Relaxed structures: amorphous Sc0.8In0.2O1.5 on 4H-SiC

The learned potential PET-MAD made the insulator by melting and quenching. DFT then relaxed each cell, the stacks only partly.

A periodic stack with two interfaces, and hydrogen caps where the channel is cut (C120H24In8O72Sc32Si120), relaxed in r2SCAN:
376
Lattice="9.2284 5.328 0 -9.2284 5.328 0 0 0 43.7002" pbc="T T T"
Si -1.553 2.66 0.016
Si 1.5 2.693 0.001
Si -6.155 5.326 0.003
Si -3.088 5.319 0.006
Si -0.006 5.322 0.001
Si 4.61 7.99 0.006
Si 4.603 2.668 0.076
C -0.014 1.763 0.603
C 3.046 1.782 0.617
C -4.627 4.433 0.627
C -1.539 4.436 0.622
C 7.69 4.439 0.559
C 1.534 4.452 0.633
C 4.619 4.456 0.621
C -0.012 7.11 0.571
C 3.075 7.094 0.613
C 6.142 7.105 0.624
C 1.528 9.764 0.591
C -3.084 7.098 0.651
Si -0.002 1.769 2.501
Si 3.067 1.774 2.513
Si -4.617 4.438 2.513
Si -1.537 4.439 2.512
Si 1.538 4.441 2.515
Si 4.617 4.448 2.513
Si -3.074 7.103 2.522
Si -0.003 7.106 2.493
Si 3.076 7.101 2.506
Si 6.15 7.102 2.514
Si -1.536 9.768 2.483
Si 1.533 9.767 2.495
C -1.538 0.888 3.142
C 1.538 0.888 3.142
C -6.152 3.552 3.142
C -3.076 3.552 3.142
C 0 3.552 3.142
C 3.076 3.552 3.142
C 6.152 3.552 3.142
C -4.614 6.216 3.142
C -1.538 6.216 3.142
C 1.538 6.216 3.142
C 4.614 6.216 3.142
C 0 8.88 3.142
Si -1.538 0.888 5.036
Si 1.538 0.888 5.036
Si -6.152 3.552 5.036
Si -3.076 3.552 5.036
Si 0 3.552 5.036
Si 3.076 3.552 5.036
Si 6.152 3.552 5.036
Si -4.614 6.216 5.036
Si -1.538 6.216 5.036
Si 1.538 6.216 5.036
Si 4.614 6.216 5.036
Si 0 8.88 5.036
C -3.076 1.776 5.666
C 0 1.776 5.666
C 3.076 1.776 5.666
C -7.69 4.44 5.666
C -4.614 4.44 5.666
C -1.538 4.44 5.666
C 1.538 4.44 5.666
C 4.614 4.44 5.666
C 7.69 4.44 5.666
C -3.076 7.104 5.666
C 0 7.104 5.666
C 3.076 7.104 5.666
Si -3.076 1.776 7.554
Si 0 1.776 7.554
Si 3.076 1.776 7.554
Si -7.69 4.44 7.554
Si -4.614 4.44 7.554
Si -1.538 4.44 7.554
Si 1.538 4.44 7.554
Si 4.614 4.44 7.554
Si 7.69 4.44 7.554
Si -3.076 7.104 7.554
Si 0 7.104 7.554
Si 3.076 7.104 7.554
C 0 0 8.178
C -4.614 2.664 8.178
C -1.538 2.664 8.178
C 1.538 2.664 8.178
C 4.614 2.664 8.178
C -6.152 5.328 8.178
C -3.076 5.328 8.178
C 0 5.328 8.178
C 3.076 5.328 8.178
C 6.152 5.328 8.178
C -1.538 7.992 8.178
C 1.538 7.992 8.178
Si 0 0 10.071
Si -4.614 2.664 10.071
Si -1.538 2.664 10.071
Si 1.538 2.664 10.071
Si 4.614 2.664 10.071
Si -6.152 5.328 10.071
Si -3.076 5.328 10.071
Si 0 5.328 10.071
Si 3.076 5.328 10.071
Si 6.152 5.328 10.071
Si -1.538 7.992 10.071
Si 1.538 7.992 10.071
C -3.076 1.776 10.702
C 0 1.776 10.702
C 3.076 1.776 10.702
C -7.69 4.44 10.702
C -4.614 4.44 10.702
C -1.538 4.44 10.702
C 1.538 4.44 10.702
C 4.614 4.44 10.702
C 7.69 4.44 10.702
C -3.076 7.104 10.702
C 0 7.104 10.702
C 3.076 7.104 10.702
H -3.076 1.776 11.772
H 0 1.776 11.772
H 3.076 1.776 11.772
H -7.69 4.44 11.772
H -4.614 4.44 11.772
H -1.538 4.44 11.772
H 1.538 4.44 11.772
H 4.614 4.44 11.772
H 7.69 4.44 11.772
H -3.076 7.104 11.772
H 0 7.104 11.772
H 3.076 7.104 11.772
H -3.076 1.776 15.632
H 0 1.776 15.632
H 3.076 1.776 15.632
H -7.69 4.44 15.632
H -4.614 4.44 15.632
H -1.538 4.44 15.632
H 1.538 4.44 15.632
H 4.614 4.44 15.632
H 7.69 4.44 15.632
H -3.076 7.104 15.632
H 0 7.104 15.632
H 3.076 7.104 15.632
C -3.076 1.776 16.702
C 0 1.776 16.702
C 3.076 1.776 16.702
C -7.69 4.44 16.702
C -4.614 4.44 16.702
C -1.538 4.44 16.702
C 1.538 4.44 16.702
C 4.614 4.44 16.702
C 7.69 4.44 16.702
C -3.076 7.104 16.702
C 0 7.104 16.702
C 3.076 7.104 16.702
Si 0 0 17.333
Si -4.614 2.664 17.333
Si -1.538 2.664 17.333
Si 1.538 2.664 17.333
Si 4.614 2.664 17.333
Si -6.152 5.328 17.333
Si -3.076 5.328 17.333
Si 0 5.328 17.333
Si 3.076 5.328 17.333
Si 6.152 5.328 17.333
Si -1.538 7.992 17.333
Si 1.538 7.992 17.333
C 0 0 19.227
C -4.614 2.664 19.227
C -1.538 2.664 19.227
C 1.538 2.664 19.227
C 4.614 2.664 19.227
C -6.152 5.328 19.227
C -3.076 5.328 19.227
C 0 5.328 19.227
C 3.076 5.328 19.227
C 6.152 5.328 19.227
C -1.538 7.992 19.227
C 1.538 7.992 19.227
Si -3.076 1.776 19.85
Si 0 1.776 19.85
Si 3.076 1.776 19.85
Si -7.69 4.44 19.85
Si -4.614 4.44 19.85
Si -1.538 4.44 19.85
Si 1.538 4.44 19.85
Si 4.614 4.44 19.85
Si 7.69 4.44 19.85
Si -3.076 7.104 19.85
Si 0 7.104 19.85
Si 3.076 7.104 19.85
C -3.076 1.776 21.738
C 0 1.776 21.738
C 3.076 1.776 21.738
C -7.69 4.44 21.738
C -4.614 4.44 21.738
C -1.538 4.44 21.738
C 1.538 4.44 21.738
C 4.614 4.44 21.738
C 7.69 4.44 21.738
C -3.076 7.104 21.738
C 0 7.104 21.738
C 3.076 7.104 21.738
Si -1.538 0.888 22.369
Si 1.538 0.888 22.369
Si -6.152 3.552 22.369
Si -3.076 3.552 22.369
Si 0 3.552 22.369
Si 3.076 3.552 22.369
Si 6.152 3.552 22.369
Si -4.614 6.216 22.369
Si -1.538 6.216 22.369
Si 1.538 6.216 22.369
Si 4.614 6.216 22.369
Si 0 8.88 22.369
C -1.538 0.888 24.262
C 1.538 0.888 24.262
C -6.152 3.552 24.262
C -3.076 3.552 24.262
C 0 3.552 24.262
C 3.076 3.552 24.262
C 6.152 3.552 24.262
C -4.614 6.216 24.262
C -1.538 6.216 24.262
C 1.538 6.216 24.262
C 4.614 6.216 24.262
C 0 8.88 24.262
Si -0.001 1.779 24.913
Si -4.617 4.439 24.888
Si -1.536 4.437 24.872
Si 1.548 4.438 24.902
Si 4.618 4.436 24.895
Si -6.154 7.098 24.91
Si -3.072 7.113 24.894
Si -0.004 7.103 24.909
Si 3.076 7.102 24.895
Si 6.151 7.102 24.886
Si -1.53 9.768 24.889
Si 1.539 9.762 24.904
C -1.536 4.437 26.737
C -0.003 1.792 26.837
C -4.605 4.44 26.781
C 1.572 4.44 26.803
C 4.639 4.427 26.781
C -6.153 7.081 26.82
C -3.062 7.129 26.789
C -0.009 7.091 26.827
C 3.082 7.102 26.791
C 6.147 7.094 26.777
C 1.546 9.745 26.801
C -1.502 9.779 26.774
Si -3.057 5.347 27.331
Si -4.61 2.664 27.375
Si -1.576 2.686 27.412
Si 1.555 2.668 27.442
Si -9.197 5.329 27.432
Si 0 5.29 27.387
Si 3.127 5.33 27.432
Si 6.187 5.311 27.379
Si -4.614 7.982 27.431
Si -1.53 8.03 27.445
Si 1.536 7.96 27.437
Si -6.148 5.291 27.453
O -0.027 5.112 29.012
O 6.29 5.314 29.027
O -3.051 5.385 28.968
O -4.601 2.683 29.054
O 1.578 2.67 29.116
O -1.735 2.83 29.051
O -6.212 5.155 29.099
O -9.136 5.333 29.082
O 3.294 5.339 29.072
O 1.557 7.854 29.091
O -4.637 7.965 29.073
O -1.57 8.2 29.101
Sc -3.234 3.871 30.277
Sc 7.882 4.674 30.339
Sc 5.044 6.256 30.322
In -2.955 7.037 30.286
Sc -0.195 3.38 30.351
Sc 3.325 3.681 30.418
Sc -7.531 6.248 30.406
Sc 2.907 8.721 30.409
In 0.745 6.334 30.506
O 0.024 1.607 31.311
O -1.163 6.378 31.325
O 1.288 4.391 31.355
O -7.263 4.679 31.533
O -4.567 2.724 31.561
O 3.984 5.19 31.574
O -3.9 5.478 31.591
O 6.661 5.824 31.584
O -3.815 8.387 31.623
O 2.778 2.174 31.692
O -1.862 3.514 31.683
O 1.926 7.44 31.781
O -0.947 9.034 32.165
Sc -1.357 1.797 32.809
Sc -4.835 7.051 32.919
In 3.549 6.576 33.008
Sc 1.015 9.025 33.017
Sc 6.329 4.366 33.062
Sc 1.72 3.46 33.186
Sc -3.411 4.221 33.159
Sc -1.341 6.973 33.202
O -3.043 7.78 34.018
O 0.087 2.639 34.125
O 3.333 2.858 34.23
O -1.92 5.252 34.184
O 2.187 5.259 34.177
O 7.719 5.628 34.242
O -2.729 2.668 34.266
O -4.678 5.407 34.307
O 4.96 5.415 34.304
O 0.165 7.576 34.323
O 2.943 8.139 34.266
O -7.787 5.104 34.38
Sc 1.691 6.904 35.339
Sc 0.252 0.9 35.504
Sc -1.339 3.736 35.536
Sc -6.208 4.519 35.515
Sc 3.58 4.322 35.641
Sc 6.281 6.358 35.602
In -3.245 6.412 35.725
O 0.08 2.835 36.769
O 2.193 5.543 36.788
O 2.419 8.205 36.84
O -2.628 2.697 36.9
O -1.79 5.229 36.898
O -7.553 5.52 36.933
O 7.902 5.635 36.865
O -4.736 5.29 37.018
O -2.607 7.909 37.049
O 3.079 2.923 37.108
O 5.01 5.425 37.057
Sc 6.59 4.337 38.002
Sc -6.032 6.503 38.034
In 1.46 3.956 38.058
Sc 3.416 6.672 38.111
Sc -1.108 1.895 38.204
Sc -3.312 4.162 38.228
Sc 1.238 9.186 38.224
In -1.324 6.695 38.377
O -0.67 8.71 38.926
O -4.534 2.736 39.294
O 0.138 5.28 39.311
O -3.022 5.9 39.302
O 2.94 5.085 39.372
O 2.046 7.646 39.382
O 0.611 2.355 39.46
O -1.943 3.257 39.537
O -6.938 5.026 39.459
O 7.167 5.892 39.511
O 3.42 2.087 39.892
O 5.908 3.555 39.866
Sc 4.024 3.887 40.608
Sc -3.062 1.97 40.739
Sc 1.798 1.205 40.823
In -6.026 3.565 40.781
Sc -0.376 3.677 40.767
In 1.523 6.163 40.782
Sc -1.573 9.718 40.849
Sc -3.341 6.926 40.96
O -9.208 5.326 41.934
O -4.574 2.646 42.047
O 3.078 5.245 42.031
O -6.193 5.328 42.05
O 0.025 5.273 42.044
O 6.202 5.444 41.998
O 1.645 7.937 42.022
O -1.717 7.977 41.992
O -1.6 2.665 42.063
O 1.368 2.753 42.052
O -3.106 5.356 42.095
O 4.605 2.684 42.154
Si -9.223 5.325 43.604
Si 3.077 5.314 43.682
Si 6.149 5.346 43.66
Si -1.574 7.975 43.654
Si 1.548 7.985 43.674

A periodic stack with two interfaces, and hydrogen caps where the channel is cut (C120H24In8O72Sc32Si120), relaxed in r2SCAN:
376
Lattice="9.2284 5.328 0 -9.2284 5.328 0 0 0 46.089" pbc="T T T"
Si 1.562 2.663 0.04
Si -1.498 7.974 -0.002
Si 1.538 7.99 0.003
Si 0.053 5.336 0.052
Si -1.547 2.669 0.343
C 0.003 1.763 0.614
C -7.678 4.446 0.622
C -4.595 4.444 0.577
C 4.616 4.449 0.612
C 7.684 4.437 0.585
C -1.527 4.455 0.618
C -6.14 7.083 0.605
C -3.063 7.108 0.599
C 3.075 7.088 0.619
C 6.146 7.094 0.605
C 1.556 4.425 0.651
C 0.021 7.096 0.671
Si 0.004 1.769 2.55
Si -7.686 4.438 2.502
Si -4.615 4.446 2.482
Si -1.54 4.45 2.544
Si 1.551 4.442 2.522
Si 4.616 4.44 2.491
Si -6.145 7.098 2.498
Si -3.078 7.106 2.489
Si 0.009 7.105 2.526
Si 3.072 7.099 2.497
Si 6.144 7.096 2.534
Si -1.544 9.761 2.485
C -1.538 0.888 3.142
C 1.538 0.888 3.142
C -6.152 3.552 3.142
C -3.076 3.552 3.142
C 0 3.552 3.142
C 3.076 3.552 3.142
C 6.152 3.552 3.142
C -4.614 6.216 3.142
C -1.538 6.216 3.142
C 1.538 6.216 3.142
C 4.614 6.216 3.142
C 0 8.88 3.142
Si -1.538 0.888 5.036
Si 1.538 0.888 5.036
Si -6.152 3.552 5.036
Si -3.076 3.552 5.036
Si 0 3.552 5.036
Si 3.076 3.552 5.036
Si 6.152 3.552 5.036
Si -4.614 6.216 5.036
Si -1.538 6.216 5.036
Si 1.538 6.216 5.036
Si 4.614 6.216 5.036
Si 0 8.88 5.036
C -3.076 1.776 5.666
C 0 1.776 5.666
C 3.076 1.776 5.666
C -7.69 4.44 5.666
C -4.614 4.44 5.666
C -1.538 4.44 5.666
C 1.538 4.44 5.666
C 4.614 4.44 5.666
C 7.69 4.44 5.666
C -3.076 7.104 5.666
C 0 7.104 5.666
C 3.076 7.104 5.666
Si -3.076 1.776 7.554
Si 0 1.776 7.554
Si 3.076 1.776 7.554
Si -7.69 4.44 7.554
Si -4.614 4.44 7.554
Si -1.538 4.44 7.554
Si 1.538 4.44 7.554
Si 4.614 4.44 7.554
Si 7.69 4.44 7.554
Si -3.076 7.104 7.554
Si 0 7.104 7.554
Si 3.076 7.104 7.554
C 0 0 8.178
C -4.614 2.664 8.178
C -1.538 2.664 8.178
C 1.538 2.664 8.178
C 4.614 2.664 8.178
C -6.152 5.328 8.178
C -3.076 5.328 8.178
C 0 5.328 8.178
C 3.076 5.328 8.178
C 6.152 5.328 8.178
C -1.538 7.992 8.178
C 1.538 7.992 8.178
Si 0 0 10.071
Si -4.614 2.664 10.071
Si -1.538 2.664 10.071
Si 1.538 2.664 10.071
Si 4.614 2.664 10.071
Si -6.152 5.328 10.071
Si -3.076 5.328 10.071
Si 0 5.328 10.071
Si 3.076 5.328 10.071
Si 6.152 5.328 10.071
Si -1.538 7.992 10.071
Si 1.538 7.992 10.071
C -3.076 1.776 10.702
C 0 1.776 10.702
C 3.076 1.776 10.702
C -7.69 4.44 10.702
C -4.614 4.44 10.702
C -1.538 4.44 10.702
C 1.538 4.44 10.702
C 4.614 4.44 10.702
C 7.69 4.44 10.702
C -3.076 7.104 10.702
C 0 7.104 10.702
C 3.076 7.104 10.702
H -3.076 1.776 11.772
H 0 1.776 11.772
H 3.076 1.776 11.772
H -7.69 4.44 11.772
H -4.614 4.44 11.772
H -1.538 4.44 11.772
H 1.538 4.44 11.772
H 4.614 4.44 11.772
H 7.69 4.44 11.772
H -3.076 7.104 11.772
H 0 7.104 11.772
H 3.076 7.104 11.772
H -3.076 1.776 15.632
H 0 1.776 15.632
H 3.076 1.776 15.632
H -7.69 4.44 15.632
H -4.614 4.44 15.632
H -1.538 4.44 15.632
H 1.538 4.44 15.632
H 4.614 4.44 15.632
H 7.69 4.44 15.632
H -3.076 7.104 15.632
H 0 7.104 15.632
H 3.076 7.104 15.632
C -3.076 1.776 16.702
C 0 1.776 16.702
C 3.076 1.776 16.702
C -7.69 4.44 16.702
C -4.614 4.44 16.702
C -1.538 4.44 16.702
C 1.538 4.44 16.702
C 4.614 4.44 16.702
C 7.69 4.44 16.702
C -3.076 7.104 16.702
C 0 7.104 16.702
C 3.076 7.104 16.702
Si 0 0 17.333
Si -4.614 2.664 17.333
Si -1.538 2.664 17.333
Si 1.538 2.664 17.333
Si 4.614 2.664 17.333
Si -6.152 5.328 17.333
Si -3.076 5.328 17.333
Si 0 5.328 17.333
Si 3.076 5.328 17.333
Si 6.152 5.328 17.333
Si -1.538 7.992 17.333
Si 1.538 7.992 17.333
C 0 0 19.227
C -4.614 2.664 19.227
C -1.538 2.664 19.227
C 1.538 2.664 19.227
C 4.614 2.664 19.227
C -6.152 5.328 19.227
C -3.076 5.328 19.227
C 0 5.328 19.227
C 3.076 5.328 19.227
C 6.152 5.328 19.227
C -1.538 7.992 19.227
C 1.538 7.992 19.227
Si -3.076 1.776 19.85
Si 0 1.776 19.85
Si 3.076 1.776 19.85
Si -7.69 4.44 19.85
Si -4.614 4.44 19.85
Si -1.538 4.44 19.85
Si 1.538 4.44 19.85
Si 4.614 4.44 19.85
Si 7.69 4.44 19.85
Si -3.076 7.104 19.85
Si 0 7.104 19.85
Si 3.076 7.104 19.85
C -3.076 1.776 21.738
C 0 1.776 21.738
C 3.076 1.776 21.738
C -7.69 4.44 21.738
C -4.614 4.44 21.738
C -1.538 4.44 21.738
C 1.538 4.44 21.738
C 4.614 4.44 21.738
C 7.69 4.44 21.738
C -3.076 7.104 21.738
C 0 7.104 21.738
C 3.076 7.104 21.738
Si -1.538 0.888 22.368
Si 1.538 0.888 22.368
Si -6.152 3.552 22.368
Si -3.076 3.552 22.368
Si 0 3.552 22.368
Si 3.076 3.552 22.368
Si 6.152 3.552 22.368
Si -4.614 6.216 22.368
Si -1.538 6.216 22.368
Si 1.538 6.216 22.368
Si 4.614 6.216 22.368
Si 0 8.88 22.368
C -1.538 0.888 24.262
C 1.538 0.888 24.262
C -6.152 3.552 24.262
C -3.076 3.552 24.262
C 0 3.552 24.262
C 3.076 3.552 24.262
C 6.152 3.552 24.262
C -4.614 6.216 24.262
C -1.538 6.216 24.262
C 1.538 6.216 24.262
C 4.614 6.216 24.262
C 0 8.88 24.262
Si -3.074 1.78 24.908
Si -0.003 1.779 24.899
Si -4.613 4.445 24.901
Si -1.54 4.439 24.898
Si 1.541 4.43 24.882
Si 4.615 4.436 24.888
Si 7.69 4.442 24.887
Si -6.151 7.1 24.894
Si -3.077 7.099 24.897
Si -0.005 7.112 24.887
Si 3.068 7.101 24.892
Si 1.535 9.769 24.897
C -3.082 1.795 26.826
C -0.013 1.782 26.787
C -1.534 4.448 26.787
C 1.544 4.41 26.754
C 4.611 4.433 26.782
C -4.615 4.454 26.804
C 7.679 4.451 26.773
C -6.154 7.093 26.787
C -3.087 7.097 26.787
C -0.024 7.129 26.763
C 3.05 7.094 26.778
C 1.52 9.771 26.795
Si 0.028 5.346 27.338
Si -0.022 0.014 27.406
Si 1.532 2.639 27.419
Si -6.173 5.318 27.404
Si 3.05 5.306 27.384
Si 6.145 5.328 27.375
Si -4.62 7.981 27.399
Si -1.571 8.004 27.405
Si 1.509 7.985 27.417
Si 4.575 8.008 27.391
Si -1.522 2.699 27.464
Si -3.05 5.326 27.454
O 0.181 5.409 28.922
O 3.106 5.249 29.025
O 4.417 8.008 29.024
O -1.671 8.12 29.04
O -0.084 0.066 29.059
O 1.581 2.492 29.055
O -1.466 2.736 29.118
O -6.2 5.289 29.089
O -3.02 5.342 29.103
O 6.127 5.333 29.062
O -4.611 7.942 29.07
O 1.467 8.04 29.057
Sc 4.523 6.303 30.109
Sc -4.562 6.109 30.185
Sc -1.632 1.03 30.25
Sc 6.006 3.502 30.438
Sc -0.796 4.767 30.4
Sc -7.837 6.105 30.438
Sc -0.131 8.329 30.392
Sc 2.944 8.79 30.419
In 2.626 3.694 30.49
O 1.303 9.565 31.229
O 4.416 4.563 31.303
O -0.692 6.624 31.317
O -1.603 9.64 31.286
O 2.933 1.699 31.407
O 0.786 3.945 31.402
O 6.089 6.967 31.417
O -4.93 4.65 31.525
O 3.477 7.24 31.517
O -3.527 7.159 31.599
O -0.204 1.231 31.706
O -1.74 4.204 32.24
Sc -3.618 3.434 32.438
Sc -2.085 6.365 32.728
Sc -0.193 2.912 32.821
Sc 4.317 6.027 32.966
Sc 8.027 5.069 33.153
Sc -5.355 6.298 33.212
O 6.089 5.079 33.816
O -3.552 5.343 33.821
O -1.685 7.941 33.911
O 2.79 5.584 33.954
O 4.992 7.762 34.029
O -1.246 1.596 34.159
O 1.087 2.704 34.34
O 4.189 2.634 34.493
O -6.201 5.284 34.633
O -0.063 9.937 34.886
Sc 5.895 3.466 34.967
In 2.585 3.907 34.973
In 6.256 6.777 35.398
Sc 0.394 1.2 35.52
In -0.295 7.998 35.52
In -4.525 4.56 35.563
O 5.424 5.03 36.446
O -2.13 8.231 36.547
O -3.584 3.085 36.663
O -0.198 6.407 36.8
O 2.442 4.587 36.905
O 1.666 1.55 37.004
O -1.064 1.708 36.99
O -4.106 6.016 37.151
Sc -2.2 6.456 37.801
Sc -5.745 7.075 37.829
In 6.896 4.384 37.99
Sc 0.903 5.129 38.018
Sc 3.987 5.305 38.135
Sc -2.352 2.637 38.192
Sc 0.56 1.419 38.74
O -1.435 4.737 38.713
O 5.839 6.171 38.826
O 4.073 3.472 38.863
O 8.525 5.086 39.044
O 2.295 6.168 39.036
O -2.479 7.864 39.156
O 1.053 3.511 39.359
O -6.754 6.545 39.404
O -1.277 2.244 39.897
Sc 2.825 2.948 40.527
Sc 7.294 5.793 40.537
In -0.565 4.061 40.64
Sc -3.155 8.162 41.038
In 2.049 6.683 41.053
O 5.807 4.757 41.454
O -4.846 7.294 41.59
O 2.861 4.654 41.793
O 0.305 5.619 41.784
O 8.631 5.445 41.946
O 1.458 8.537 41.921
O 3.84 7.199 42.032
O -1.541 7.675 42.018
O 1.751 2.218 42.105
O -0.679 3.367 42.65
Sc 4.542 5.541 42.95
Sc -0.205 9.019 42.957
Sc 0.094 1.591 43.059
Sc 1.379 4.328 43.17
Sc -1.354 6.148 43.33
Sc -5.842 7.019 43.29
Sc 3.049 8.609 43.284
O -6.108 5.259 44.343
O 4.555 2.709 44.444
O 2.97 5.22 44.402
O -9.201 5.338 44.441
O -2.875 5.404 44.387
O 6.011 5.414 44.385
O 1.527 2.614 44.488
O 0.104 5.342 44.515
O -1.293 7.883 44.477
O 4.525 7.932 44.455
O 1.516 8.095 44.469
Si -6.14 5.304 46.027
Si -3.067 5.349 45.997
Si 3.076 5.313 46.042
Si 6.136 5.311 45.981
Si 4.63 2.684 46.061
Si 4.597 7.987 46.055
Si 0.003 10.619 46.066
